Relaxed structures: amorphous SiO2/HfO2 with an oxide layer of 75% Sr and 25% Yb

Each slab has the added oxide between SiO2 below and HfO2 above. Learned potentials melted, quenched and relaxed it. DFT then relaxed only its middle, for up to 12 steps.

A slab (Hf24O105Si24Sr6Yb2), relaxed in r2SCAN:
161
Lattice="10.5 0 0 0 10.5 0 0 0 29" pbc="T T F"
O 3.771 7.743 5.191
O 9.585 5.311 5.295
O 9.465 2.635 5.418
O 9.933 0.17 5.469
O 1.26 6.575 5.468
O 5.697 9.625 5.472
O 1.648 9.165 5.569
O 7.476 1.032 5.832
O 9.752 8.157 5.848
Si 2.315 7.725 5.888
Si 10.224 6.617 6.033
O 6.062 6.858 5.963
Si 5.131 8.196 5.978
Si 9.016 1.282 6.186
O 4.958 1.707 6.169
Si 9.757 3.975 6.223
Si 0.182 9.459 6.185
Si 6.038 0.501 6.295
O 5.662 4.224 6.537
O 0.708 3.971 6.94
Si 4.71 3.021 7.107
O 3.136 3.356 7.135
Si 5.891 5.716 7.137
O 8.655 4.036 7.412
O 2.402 7.455 7.498
O 4.741 8.423 7.549
O 9.818 6.382 7.604
O 9.345 1.273 7.806
O 0.458 9.829 7.761
O 6.136 0.165 7.855
Si 1.774 3.389 8.005
O 4.539 5.926 8.028
O 7.151 5.95 8.126
Si 8.667 5.42 8.245
Si 3.788 7.325 8.305
O 1.317 1.88 8.436
Si 0.189 0.711 8.595
O 5.104 2.772 8.651
O 1.77 4.393 9.308
Si 6.15 10.459 9.446
O 9.055 5.207 9.753
O 3.609 7.747 9.818
O 4.667 0.513 9.971
O 6.748 9.096 10.043
O 0.054 0.204 10.096
O 6.879 1.345 10.096
Si 5.35 2.029 10.082
Si 1.72 4.72 10.875
O 9.185 8.622 10.913
O 9.793 2.8 10.954
Si 9.336 4.272 11.001
O 1.409 8.561 11.005
Si 2.783 7.676 11.211
Si 0.041 9.48 11.182
O 2.617 5.988 11.309
O 5.056 2.867 11.434
Si 7.624 8.666 11.38
O 0.219 5.236 11.58
O 2.041 3.377 11.697
O 7.32 7.105 11.776
O 8.075 4.508 11.986
O 3.699 8.149 12.425
Sr 8.722 1.421 12.638
O 7.259 9.682 12.587
O 10.463 10.188 12.603
Si 7.761 5.897 12.757
Si 4.833 2.432 13.038
O 4.382 0.898 13.116
Si 0.363 5.953 13.248
Si 2.049 3.265 13.33
O 1.248 7.207 13.42
Sr 2.224 10.001 13.398
O 9.238 6.162 13.54
O 3.671 3.521 13.607
Sr 4.166 6.102 13.74
O 1.141 4.588 13.857
O 6.699 5.683 13.907
O 6.125 2.653 13.966
O 1.51 2.001 14.098
Yb 5.703 9.953 14.146
O 8.658 2.367 14.995
O 5.95 7.931 15.207
O 3.763 9.636 15.18
Yb 7.816 6.207 15.727
O 6.46 0.506 15.791
Sr 0.141 3.31 15.842
Hf 6.961 2.482 15.86
O 3.299 6.475 16.076
O 9.705 5.485 16.245
Hf 4.385 8.17 16.307
O 6.774 4.544 16.6
Sr 3.039 0.714 17.177
Sr 9.915 0.028 17.402
O 0.957 1.899 17.576
O 5.192 1.921 17.639
O 1.53 9.497 17.637
O 7.929 1.756 17.675
O 7.89 9.311 17.662
O 4.793 9.564 17.746
O 8.005 6.601 17.908
Hf 6.484 0.164 18.041
Hf 2.892 5.914 18.022
O 1.146 6.991 18.001
O 4.822 7.033 18.015
Hf 10.093 5.741 18.196
O 1.461 4.502 18.27
Hf 6.231 5.529 18.418
O 4.346 4.536 18.508
O 9.62 3.92 18.904
Hf 1.014 2.768 19.292
Hf 1.331 8.553 19.346
Hf 4.835 2.793 19.384
Hf 8.178 8.188 19.406
O 9.918 9.216 19.444
Hf 8.209 2.641 19.473
O 6.648 3.975 19.524
Hf 4.658 8.426 19.592
O 2.935 2.079 19.652
O 6.456 9.38 19.715
O 2.995 6.879 19.825
O 3.048 9.509 19.841
O 6.441 1.453 19.87
O 9.918 1.58 19.912
O 9.713 6.686 19.917
O 6.442 6.795 19.971
O 1.176 2.726 21.55
O 4.682 2.725 21.543
O 8.18 2.727 21.546
O 1.181 7.977 21.56
O 4.683 7.978 21.56
O 8.184 7.98 21.561
O 1.18 0.199 21.747
O 4.681 0.198 21.746
O 1.182 5.451 21.747
O 4.682 5.452 21.743
O 8.181 5.454 21.748
O 8.181 0.199 21.754
Hf 2.931 1.315 22.03
Hf 6.43 1.314 22.032
Hf 9.93 1.317 22.035
Hf 2.932 6.568 22.041
Hf 6.431 6.569 22.04
Hf 9.932 6.569 22.042
Hf 1.18 3.98 23.134
Hf 4.681 3.978 23.128
Hf 8.179 3.978 23.132
Hf 1.181 9.233 23.142
Hf 4.68 9.233 23.143
Hf 8.181 9.231 23.146
O 2.932 2.687 23.499
O 6.429 2.684 23.501
O 9.927 2.686 23.507
O 2.931 7.939 23.514
O 6.432 7.936 23.516
O 9.934 7.939 23.517
O 2.932 5.127 23.561
O 6.428 5.126 23.561
O 9.93 5.127 23.562
O 2.93 10.383 23.564
O 6.427 10.38 23.567
O 9.932 10.382 23.568

A slab (Hf24O105Si24Sr6Yb2), relaxed in r2SCAN:
161
Lattice="10.5 0 0 0 10.5 0 0 0 29" pbc="T T F"
O 0.125 0.099 5.156
O 0.422 7.996 5.213
O 2.744 9.601 5.362
O 8.546 9.056 5.459
O 8.246 1.367 5.58
Si 1.164 9.407 5.621
O 8.871 6.288 5.723
O 7.656 3.997 5.764
Si 9.131 0.048 5.862
Si 9.46 7.758 5.943
O 4.395 0.877 6.312
O 6.388 6.367 6.299
O 4.925 8.612 6.377
Si 7.702 5.45 6.499
Si 3.871 9.848 6.547
Si 7.792 2.586 6.57
O 3.899 6.18 7.02
O 3.931 3.467 7.124
Si 5.206 7.167 7.06
O 6.352 2.299 7.223
O 1.158 9.436 7.233
Si 4.771 2.083 7.355
O 9.299 10.493 7.492
O 9.624 7.905 7.579
O 8.867 2.793 7.781
Si 3.706 4.853 7.955
Si 10.282 9.322 8.039
O 7.91 5.144 8.104
O 3.472 9.816 8.135
O 5.641 7.363 8.625
O 2.251 5.004 8.654
O 4.45 1.598 8.869
Si 8.786 3.986 8.892
O 4.834 4.925 9.166
O 10.323 4.383 9.295
Si 3.752 0.216 9.42
O 10.31 9.368 9.656
Si 1.089 5.291 9.78
Si 5.281 6.357 9.855
O 0.441 6.799 9.888
O 7.996 3.444 10.148
O 2.429 0.707 10.166
O 4.444 9.689 10.471
O 4.025 7.049 10.583
Si 0.49 8.221 10.646
Sr 9.173 1.432 10.726
O 2.018 8.658 10.703
O 6.85 0.662 10.82
O 6.398 6.018 10.964
Sr 5.825 2.994 11.139
Si 3.534 8.479 11.111
O 3.209 2.927 11.21
O 1.796 5.096 11.211
O 7.09 8.41 11.383
Si 2.307 1.603 11.51
O 0.759 1.97 11.599
Si 7.012 9.986 11.857
O 10.332 8.345 12.114
Si 2.814 4.246 12.201
Si 6.976 6.988 12.18
O 8.505 10.155 12.517
O 4.277 4.741 12.562
O 3.612 8.585 12.708
O 2.68 1.141 13.024
O 8.067 6.221 13.005
O 5.844 10.009 13.017
O 9.3 2.477 13.214
Si 9.734 9.366 13.259
O 1.833 3.812 13.432
O 5.803 7.342 13.361
Si 4.975 8.741 13.544
O 6.529 2.389 13.581
O 0.214 0.074 13.721
Hf 0.733 2.139 13.717
Si 8.039 2.381 14.267
Sr 6.066 4.796 14.269
O 9.408 8.722 14.702
Sr 4.429 1.132 14.829
Sr 9.257 6.025 15.144
O 4.651 9.059 15.073
O 8.283 1.077 15.245
O 8.081 3.727 15.181
O 4.171 5.528 15.63
O 0.528 1.778 15.674
Hf 10.078 0.045 15.817
O 3.146 2.982 15.964
O 7.007 6.363 16.072
Yb 5.122 7.335 16.182
Si 3.093 4.554 16.298
O 1.279 9.688 16.429
O 1.702 5.414 16.535
Sr 7.6 2.498 17.362
O 9.165 0.284 17.738
O 3.718 0.591 17.712
O 6.069 4.401 17.749
O 6.363 0.413 17.813
O 8.852 4.672 17.78
O 3.611 7.695 17.783
O 8.752 7.735 17.947
O 6.195 7.929 17.937
Yb 2.338 2.25 17.996
O 3.349 4.419 18.005
Hf 7.31 5.964 18.044
Hf 2.407 9.521 17.997
Hf 2.187 6.231 18.379
Hf 7.511 9.448 18.405
O 1.179 8.018 18.692
O 0.434 2.745 18.774
O 1.346 0.393 18.975
Hf 5.011 0.738 19.39
Hf 4.94 4.156 19.408
O 0.604 5.727 19.428
Hf 10.041 0.921 19.459
O 5.974 2.463 19.517
Hf 9.774 4.208 19.451
Hf 9.937 7.55 19.513
O 5.949 6.018 19.644
Hf 4.897 7.79 19.555
O 3.476 2.455 19.832
O 8.737 2.463 19.942
O 3.431 6.127 19.95
O 3.564 9.433 19.876
O 6.171 9.482 19.917
O 8.996 9.489 19.935
O 8.627 6.007 19.971
O 4.67 0.738 21.576
O 9.922 0.74 21.587
O 4.67 4.245 21.581
O 9.921 4.242 21.588
O 4.669 7.738 21.578
O 9.922 7.737 21.587
O 2.143 0.738 21.773
O 7.394 0.739 21.777
O 2.14 4.242 21.768
O 7.395 4.24 21.778
O 2.14 7.736 21.774
O 7.394 7.74 21.78
Hf 3.259 2.491 22.055
Hf 8.512 2.489 22.068
Hf 3.26 5.99 22.06
Hf 8.512 5.991 22.071
Hf 3.258 9.488 22.057
Hf 8.51 9.49 22.07
Hf 0.677 0.738 23.168
Hf 5.92 0.738 23.162
Hf 0.678 4.239 23.169
Hf 5.924 4.24 23.165
Hf 0.675 7.737 23.172
Hf 5.919 7.739 23.166
O 4.627 2.49 23.53
O 9.882 2.49 23.542
O 4.626 5.998 23.539
O 9.879 5.995 23.548
O 4.627 9.491 23.53
O 9.883 9.491 23.541
O 1.825 2.492 23.585
O 7.068 2.489 23.589
O 1.824 5.985 23.592
O 7.068 5.988 23.593
O 1.825 9.486 23.591
O 7.069 9.49 23.593

A slab (Hf24O105Si24Sr6Yb2), relaxed in r2SCAN:
161
Lattice="10.5 0 0 0 10.5 0 0 0 29" pbc="T T F"
O 7.008 1.477 5.225
O 7.602 4.289 5.258
O 7.91 9.407 5.31
O 3.692 1.853 5.425
O 3.615 4.779 5.526
O 8.846 6.849 5.483
O 2.352 7.379 5.601
O 5.194 10.15 5.629
O 0.074 8.82 5.833
O 2.514 9.981 5.927
Si 6.789 10.482 5.869
Si 7.038 2.917 5.995
Si 9.007 8.393 6.036
Si 7.943 5.652 6.13
Si 3.836 0.393 6.179
Si 3.943 3.288 6.18
Si 2.973 6.073 6.348
Si 1.629 8.667 6.321
O 6.534 6.389 6.442
O 5.534 3.272 6.535
O 1.665 5.462 7.099
O 8.116 2.613 7.161
O 2.869 3.189 7.409
O 4.109 6.675 7.354
O 8.678 5.124 7.494
O 6.96 10.434 7.49
O 8.649 8.45 7.634
O 0.127 3.354 7.713
O 3.984 0.674 7.784
Si 5.672 6.67 7.774
Si 1.584 4.051 7.877
O 1.655 8.47 7.948
Si 9.042 3.619 8.009
Si 7.398 9.168 8.41
O 6.181 8.06 8.469
O 5.913 5.393 8.742
Si 3.349 0.796 9.289
O 2.064 1.776 9.455
O 1.741 4.334 9.476
Si 1.845 8.601 9.52
O 8.815 3.532 9.588
O 2.739 9.895 9.79
O 7.888 9.524 9.88
O 0.368 8.609 10.2
Si 5.869 5.132 10.347
O 2.659 7.411 10.252
O 4.475 1.274 10.355
Si 1.766 3.035 10.451
O 5.512 3.606 10.665
O 8.77 1.3 10.836
Si 9.214 2.867 11.023
O 4.72 6.056 11.002
O 7.221 5.598 11.08
O 0.361 2.819 11.194
Si 8.195 10.387 11.205
Si 3.841 7.34 11.336
Si 4.526 2.538 11.405
O 4.723 8.708 11.428
O 2.993 3.136 11.497
Si 10.21 8.279 11.626
O 9.279 6.981 11.694
O 9.337 9.589 12.113
O 6.824 10.376 12.056
O 8.595 3.506 12.301
Si 7.848 6.466 12.277
O 6.866 7.773 12.513
Si 5.907 9.105 12.485
O 3.293 7.047 12.846
O 0.874 8.162 12.751
O 4.965 2.217 12.897
Si 1.85 7.153 13.66
O 7.863 5.889 13.787
O 1.239 5.738 13.966
O 5.402 9.317 13.982
Sr 9.43 3.111 14.428
Sr 5.357 6.674 14.604
Sr 0.246 9.654 14.733
Yb 5.639 2.709 14.788
O 2.162 8.098 14.938
O 7.499 1.912 14.992
O 4.465 4.446 15.606
Sr 3.683 9.809 15.62
O 0.204 1.323 15.74
Yb 8.545 6.264 15.803
Sr 7.163 10.238 15.795
Sr 2.023 4.887 16.001
O 9.488 8.197 16.053
O 5.066 1.231 16.235
O 9.91 4.775 16.198
O 6.648 5.519 16.439
O 5.478 8.354 16.463
Hf 5.097 4.83 17.526
O 1.144 9.832 17.538
Hf 0.025 1.308 17.656
O 1.03 3.219 17.774
O 0.922 6.433 17.828
O 3.63 6.402 17.765
O 9.068 10.184 17.848
O 3.633 3.132 17.878
O 9.045 2.824 17.985
O 8.897 6.528 17.998
Hf 10.336 8.235 17.974
O 3.971 10.001 18.11
Hf 4.852 1.534 18.195
Hf 10.119 4.689 18.203
Hf 4.946 7.993 18.293
O 6.104 3.299 18.404
O 5.909 6.191 18.895
O 6.633 0.956 18.977
O 6.665 8.545 19.167
O 1.296 1.217 19.312
Hf 7.736 2.798 19.434
Hf 2.322 3.115 19.435
Hf 2.298 6.429 19.438
Hf 2.354 9.968 19.364
Hf 7.673 6.691 19.518
O 1.232 8.273 19.547
Hf 7.964 10.06 19.497
O 1.037 4.778 19.741
O 8.618 4.723 19.818
O 3.736 1.37 19.927
O 3.592 4.782 19.948
O 3.693 8.171 19.935
O 9.08 8.291 19.881
O 8.974 1.261 20.033
O 2.512 3.018 21.572
O 7.761 3.008 21.572
O 2.511 6.527 21.575
O 7.761 6.511 21.576
O 2.512 10.024 21.578
O 7.761 10.007 21.578
O 5.041 3.015 21.768
O 10.291 3.015 21.774
O 5.041 6.519 21.77
O 10.289 6.52 21.775
O 5.041 10.016 21.771
O 10.291 10.018 21.774
Hf 3.925 1.266 22.057
Hf 9.177 1.265 22.059
Hf 3.929 4.767 22.053
Hf 9.179 4.764 22.059
Hf 3.924 8.268 22.06
Hf 9.175 8.267 22.062
Hf 1.266 3.018 23.16
Hf 6.514 3.01 23.158
Hf 1.263 6.521 23.162
Hf 6.512 6.511 23.161
Hf 1.261 10.02 23.165
Hf 6.51 10.011 23.162
O 2.559 1.274 23.534
O 7.806 1.259 23.53
O 2.562 4.771 23.526
O 7.811 4.755 23.531
O 2.557 8.272 23.535
O 7.806 8.256 23.536
O 0.116 1.27 23.59
O 5.365 1.264 23.585
O 0.121 4.77 23.585
O 5.368 4.764 23.582
O 0.114 8.272 23.591
O 5.364 8.264 23.588

A slab (Hf24O105Si24Sr6Yb2), relaxed in r2SCAN:
161
Lattice="10.5 0 0 0 10.5 0 0 0 29" pbc="T T F"
O 0.666 5.363 5.112
O 9.705 2.914 5.193
O 2.442 7.147 5.481
O 10.183 0.298 5.62
O 4.953 0.424 5.552
O 7.594 1.298 5.631
O 0.193 8.203 5.718
O 2.316 9.972 5.718
Si 10.303 4.247 5.927
Si 0.956 6.766 5.935
Si 9.18 1.547 5.97
O 4.221 5.457 5.96
O 5.508 2.968 6.087
Si 6.073 1.426 6.234
O 6.653 5.391 6.225
O 4.506 8.368 6.18
Si 0.749 9.684 6.184
Si 3.874 9.891 6.255
O 9.153 5.271 6.386
Si 3.725 6.947 6.417
Si 5.353 4.503 6.604
O 0.578 3.699 7.248
Si 7.882 5.614 7.23
O 0.909 6.389 7.534
O 9.308 1.839 7.569
O 6.154 0.969 7.8
O 0.769 9.697 7.817
O 3.804 10.355 7.819
O 7.91 7.113 7.881
O 3.369 6.848 8.013
O 5.13 4.514 8.225
Si 10.492 2.656 8.344
O 7.689 4.542 8.451
O 1.204 1.643 8.722
Si 2.011 6.292 8.72
Si 4.909 0.551 8.769
Si 0.74 0.129 9.143
O 2.104 4.813 9.402
O 9.895 3.584 9.53
Si 7.733 6.94 9.566
O 4.46 1.805 9.67
Si 5.579 5.052 9.709
O 6.133 6.596 9.689
O 5.407 9.862 9.758
O 9.8 0.295 9.884
Si 8.291 4.021 9.946
O 1.523 7.3 9.882
O 1.756 9.946 10.198
O 8.679 5.769 10.272
O 8.038 2.357 10.398
O 6.68 4.264 10.615
O 8.066 8.195 10.573
O 4.276 5.039 10.715
Si 2.757 4.469 10.845
Si 1.955 8.498 10.886
Si 8.933 1.148 10.982
O 3.604 8.302 11.114
Si 4.753 9.44 11.16
Si 4.216 1.853 11.274
O 2.878 2.859 11.341
O 7.943 0.068 11.716
O 3.991 0.274 11.762
Si 7.632 8.987 11.963
O 9.947 1.736 12.114
O 1.981 5.082 12.115
O 5.968 8.971 12.131
O 5.266 2.351 12.327
Sr 9.949 6.547 12.295
O 1.258 8.217 12.276
O 9.093 4.253 12.51
Sr 6.612 4.099 13.145
Si 9.611 2.906 13.213
Sr 3.135 7.019 13.278
O 8.306 8.387 13.314
Yb 2.495 3.446 13.65
Sr 5.468 0.455 13.996
O 0.443 3.124 14.119
O 4.384 4.821 14.094
O 8.434 2.39 14.191
O 4.212 8.861 14.634
O 3.612 2.009 14.804
O 6.545 7.405 15.403
O 6.117 2.757 15.491
O 10.102 7.433 15.51
O 2.345 4.184 15.634
Hf 8.196 8.41 15.563
O 2.351 7.185 15.663
O 7.724 10.404 15.665
Hf 4.325 3.771 15.844
Hf 4.627 7.449 15.952
Hf 7.776 1.957 16.079
Sr 2.69 0.15 16.213
Yb 0.497 3.558 16.348
Si 0.969 7.581 16.395
O 8.842 3.631 16.873
O 4.674 5.536 16.968
O 1.006 9.122 16.99
O 0.994 1.714 17.123
O 4.533 8.662 17.398
O 8.206 8.092 17.539
O 4.34 3.099 17.814
O 0.867 6.888 17.928
O 7.478 1.893 18.026
O 0.911 3.963 18.405
O 3.176 0.241 18.68
Hf 8.108 3.692 18.794
O 6.778 5.377 18.75
Hf 4.753 4.808 18.851
Hf 0.85 8.948 19.016
Hf 0.925 1.984 19.11
O 0.053 0.173 19.165
Hf 7.974 6.961 19.188
Hf 4.454 1.714 19.313
O 9.329 5.43 19.29
Hf 4.481 9.111 19.264
Sr 8.074 10.467 19.31
O 5.674 0.167 19.397
O 3.002 5.483 19.427
Hf 1.018 5.577 19.435
O 9.601 2.721 19.794
O 5.966 3.178 19.796
O 6.236 8.06 19.783
O 9.662 8.158 19.81
O 2.616 8.367 19.81
O 2.7 2.623 19.885
O 0.911 1.498 21.436
O 4.414 1.495 21.431
O 7.913 1.499 21.43
O 0.92 6.748 21.417
O 4.414 6.747 21.428
O 7.913 6.749 21.421
O 0.919 4.023 21.62
O 4.417 4.023 21.621
O 7.917 4.026 21.619
O 0.917 9.278 21.614
O 4.418 9.274 21.627
O 7.915 9.276 21.622
Hf 2.667 2.907 21.914
Hf 6.167 2.909 21.91
Hf 9.666 2.911 21.915
Hf 2.666 8.16 21.906
Hf 6.167 8.161 21.912
Hf 9.667 8.164 21.9
Hf 0.916 0.243 23.015
Hf 4.417 0.246 23.016
Hf 7.917 0.247 23.014
Hf 0.92 5.5 23.004
Hf 4.418 5.494 23.011
Hf 7.918 5.499 23.006
O 2.666 1.54 23.39
O 6.165 1.54 23.385
O 9.66 1.543 23.392
O 2.669 4.349 23.436
O 6.168 4.348 23.434
O 9.669 4.354 23.434
O 2.661 6.792 23.381
O 6.17 6.789 23.384
O 9.668 6.794 23.371
O 2.663 9.597 23.435
O 6.169 9.598 23.442
O 9.669 9.599 23.432

A slab (Hf24O105Si24Sr6Yb2), relaxed in r2SCAN:
161
Lattice="10.5 0 0 0 10.5 0 0 0 30" pbc="T T F"
O 9.567 7.525 5.514
O 6.724 8.22 5.492
O 1.742 6.793 5.97
O 4.538 7.1 6.013
Si 8.147 7.855 6.282
Si 5.357 8.448 6.431
Si 0.199 6.823 6.492
O 7.968 3.675 6.662
O 10.166 5.298 6.742
Si 3.17 6.574 6.742
O 4.016 9.436 6.773
O 5.403 3.307 6.942
O 6.979 1.038 6.955
O 3.407 5.007 6.994
O 7.877 6.436 7.127
O 8.493 9.266 7.064
Si 6.842 2.643 7.29
Si 8.683 5.002 7.348
O 6.141 8.973 7.788
Si 7.304 10.127 7.775
Si 4.506 4.257 7.909
O 0.11 7.643 7.894
O 3.148 7.397 8.146
Si 3.329 9.028 8.221
O 1.824 9.548 8.471
O 5.345 5.358 8.822
O 6.963 2.756 8.9
O 3.683 3.305 8.92
O 8.854 4.557 8.921
Si 0.592 8.653 9.058
O 7.638 0.006 9.302
O 9.391 1.949 9.548
O 4.172 9.455 9.537
O 10.077 9.801 9.541
Si 8.367 3.236 9.723
Si 9.049 0.401 9.99
O 2.107 5.298 10.155
Si 3.111 3.984 10.317
O 0.795 7.641 10.292
Si 5.459 5.701 10.41
O 5.24 7.289 10.402
Si 4.346 8.507 10.862
Si 1.795 6.639 11.025
O 2.429 2.799 11.123
O 4.311 4.742 11.148
O 8.506 3.612 11.278
O 6.73 5.482 11.276
O 1.591 0.116 11.397
O 3.001 7.691 11.478
O 8.811 0.141 11.586
Si 1.981 1.507 11.989
O 8.585 7.797 12.022
O 4.963 9.354 12.084
Yb 8.434 5.647 12.329
O 1.03 6.168 12.387
Si 8.747 9.278 12.58
O 0.767 2.09 12.951
Sr 8.024 2.087 13.017
O 5.701 2.262 13.004
O 3.173 1.161 13.09
Sr 1.816 9.256 13.362
O 7.358 9.704 13.435
Si 5.781 9.189 13.528
O 9.935 9.413 13.665
Si 4.609 1.453 13.776
O 7.536 4.644 13.981
Si 0.828 5.872 13.991
Sr 5.178 5.265 14.143
O 5.667 7.721 14.09
O 1.29 4.317 14.259
O 9.759 6.018 14.336
Si 0.733 2.783 14.403
O 5.125 10.483 14.37
O 1.707 6.959 14.792
O 9.684 2.647 14.884
O 4.263 2.368 15.138
O 1.651 1.908 15.462
Sr 8.839 8.364 15.563
Yb 8.78 4.421 15.683
O 3.902 5.646 16.201
Si 3.106 2.009 16.266
Sr 6.107 1.24 16.71
Hf 2.464 6.711 16.698
O 3.639 0.625 16.881
O 0.055 4.216 16.903
O 7.443 3.535 17.041
O 7.213 9.442 16.981
O 10.435 9.56 17.049
O 3.147 8.443 17.191
Sr 10.414 1.512 17.344
O 2.949 3.187 17.318
O 0.23 6.985 17.562
Si 0.094 8.488 18.217
O 8.372 0.865 18.598
O 5.35 2.81 18.587
O 2.223 5.799 18.622
Hf 3.328 9.848 18.56
O 1.862 0.712 18.69
Hf 0.09 4.841 18.688
O 8.545 5.713 18.657
Hf 3.627 4.118 18.909
Hf 7.075 4.124 18.891
O 5.351 5.376 18.884
Hf 7.32 9.667 18.861
O 5.363 10.496 18.859
O 9.213 8.527 19.177
O 1.348 8.622 19.295
O 9.245 3.386 19.363
O 1.423 3.502 19.51
O 3.812 8.077 19.902
O 6.853 7.993 19.96
Hf 5.318 1.581 20.259
Hf 5.298 6.769 20.319
Hf 8.598 6.873 20.254
Hf 2.08 7.008 20.287
Hf 1.893 1.735 20.353
Hf 8.7 1.745 20.36
O 3.692 2.861 20.456
O 6.966 2.863 20.482
O 0.094 6.13 20.551
O 3.525 0.366 20.745
O 7.107 0.335 20.814
O 0.035 0.888 20.793
O 3.559 5.64 20.822
O 7.076 5.613 20.833
O 1.813 1.621 22.436
O 5.325 1.622 22.433
O 8.818 1.628 22.434
O 1.821 6.87 22.429
O 5.316 6.873 22.431
O 8.817 6.875 22.428
O 1.819 4.341 22.625
O 5.318 4.343 22.621
O 8.818 4.348 22.629
O 1.816 9.593 22.626
O 5.317 9.595 22.63
O 8.817 9.598 22.625
Hf 0.067 0.213 22.918
Hf 3.567 0.207 22.916
Hf 7.067 0.213 22.918
Hf 0.069 5.46 22.911
Hf 3.568 5.459 22.912
Hf 7.067 5.462 22.911
Hf 1.817 2.874 24.019
Hf 5.318 2.876 24.016
Hf 8.817 2.875 24.02
Hf 1.816 8.121 24.014
Hf 5.316 8.122 24.017
Hf 8.816 8.126 24.013
O 0.065 1.58 24.394
O 3.57 1.579 24.386
O 7.071 1.581 24.394
O 0.069 4.023 24.443
O 3.568 4.021 24.442
O 7.065 4.024 24.44
O 0.069 6.829 24.383
O 3.567 6.827 24.387
O 7.066 6.83 24.386
O 0.065 9.27 24.442
O 3.564 9.269 24.445
O 7.067 9.271 24.443

A slab (Hf24O105Si24Sr6Yb2), relaxed in r2SCAN:
161
Lattice="10.5 0 0 0 10.5 0 0 0 29" pbc="T T F"
O 8.241 4.316 5.117
O 5.349 4.508 5.249
O 0.232 5.026 5.236
O 10.277 2.437 5.638
O 2.716 5.594 5.65
O 0.695 7.567 5.707
Si 9.689 3.949 5.822
Si 6.854 4.629 5.931
O 0.072 10.287 5.885
O 8.18 1.117 6.079
Si 1.188 6.043 6.054
O 2.595 9.152 6.065
Si 3.985 4.705 6.175
O 5.634 1.477 6.298
Si 9.772 1.103 6.437
O 3.477 3.138 6.413
O 6.851 6.189 6.441
Si 0.996 9.025 6.373
O 5.046 8.304 6.878
Si 7.044 1.832 6.993
Si 4.295 1.884 7.111
O 6.988 3.467 7.083
Si 3.743 9.258 7.215
O 3.729 0.395 7.428
O 9.613 4.097 7.45
O 4.532 5.652 7.425
Si 5.669 6.847 7.381
O 0.929 5.877 7.665
O 0.747 9.041 7.984
O 9.845 1.242 8.088
O 7.288 1.22 8.489
O 4.702 2.615 8.495
Si 10.188 5.199 8.488
O 3.22 8.6 8.608
O 8.946 6.193 8.772
O 6.398 7.083 8.806
Si 8.685 1.375 9.284
Si 1.728 8.984 9.299
Si 7.717 6.672 9.688
O 0.412 4.621 9.795
O 2.801 2.234 10.018
O 8.45 2.821 10.041
O 1.614 10.409 10.036
Si 4.446 2.226 10.06
O 8.84 0.102 10.235
Sr 3.115 5.482 10.311
O 1.385 7.813 10.422
O 7.492 5.361 10.616
O 7.985 7.987 10.562
O 4.799 3.689 10.708
O 5.085 1.015 10.804
Si 1.783 1.313 10.848
O 0.438 2.224 10.95
Si 8.091 3.933 11.184
Si 0.457 3.846 11.281
Si 8.487 9.415 11.288
O 9.935 8.979 11.871
O 9.501 4.181 11.957
O 1.775 4.39 11.968
Si 0.778 8.103 12.015
O 6.922 3.522 12.225
Si 5.324 4.062 12.236
O 4.937 5.63 12.214
O 2.307 1.065 12.351
O 7.391 9.778 12.355
O 1.911 9.057 12.629
O 0.565 6.845 12.965
Sr 6.321 7.551 12.963
Sr 5.621 0.91 13.126
O 4.658 3.27 13.434
Si 2.081 10.417 13.479
Sr 3.075 5.304 14.071
O 4.076 7.5 14.115
O 3.536 10.208 14.224
O 1.093 0.251 14.665
O 7.805 6.897 14.685
O 5.84 9.365 14.675
Yb 9.845 6.796 14.831
Si 4.322 8.866 14.886
O 9.644 5.022 15.936
O 1.917 4.228 16.184
O 9.976 8.377 16.175
O 3.597 1.901 16.27
O 4.471 4.587 16.344
Sr 7.209 5.152 16.304
Sr 7.534 8.923 16.262
Yb 2.313 0.169 16.433
O 3.781 8.891 16.415
Si 3.303 3.463 16.597
Hf 0.207 4.453 17.473
O 0.996 2.53 17.861
O 5.815 6.782 17.893
O 8.379 7.071 17.942
O 0.58 6.496 17.969
O 0.779 10.224 17.974
O 5.907 10.244 18.015
O 6.056 3.224 18.107
O 9.006 3.189 18.118
O 8.693 10.231 18.127
Hf 10.022 8.269 18.175
O 3.456 3.348 18.261
O 3.351 6.732 18.307
O 3.399 10.404 18.328
Hf 4.593 8.485 18.426
Hf 4.884 1.501 18.544
Hf 4.683 5.125 18.506
Hf 9.984 1.338 18.568
O 0.956 4.656 19.488
Hf 7.498 3.344 19.635
Hf 1.898 6.502 19.636
Hf 7.374 6.765 19.642
Hf 2.042 3.01 19.743
O 0.95 8.341 19.718
Hf 2.003 10.082 19.74
Hf 7.321 10.168 19.663
O 6.183 5.055 19.803
O 6.152 8.469 19.788
O 6.262 1.452 19.921
O 0.879 1.328 20.065
O 8.71 1.488 20.124
O 3.54 1.572 20.14
O 8.616 5.026 20.132
O 8.715 8.476 20.102
O 3.469 8.571 20.126
O 3.412 4.968 20.156
O 2.276 3.232 21.776
O 7.526 3.226 21.776
O 2.275 6.727 21.775
O 7.525 6.73 21.775
O 2.274 10.226 21.774
O 7.524 10.228 21.776
O 4.804 3.227 21.973
O 10.056 3.227 21.972
O 4.804 6.729 21.971
O 10.053 6.723 21.972
O 4.805 10.228 21.972
O 10.052 10.226 21.972
Hf 3.692 1.477 22.256
Hf 8.94 1.477 22.258
Hf 3.69 4.978 22.259
Hf 8.94 4.975 22.259
Hf 3.69 8.478 22.258
Hf 8.939 8.474 22.258
Hf 1.028 3.226 23.362
Hf 6.278 3.227 23.362
Hf 1.028 6.724 23.362
Hf 6.276 6.728 23.361
Hf 1.026 10.225 23.359
Hf 6.278 10.227 23.363
O 2.324 1.478 23.727
O 7.575 1.48 23.733
O 2.324 4.98 23.734
O 7.572 4.978 23.73
O 2.325 8.477 23.732
O 7.575 8.477 23.734
O 5.132 1.477 23.787
O 10.383 1.477 23.785
O 5.131 4.979 23.786
O 10.381 4.975 23.788
O 5.133 8.48 23.785
O 10.383 8.475 23.782
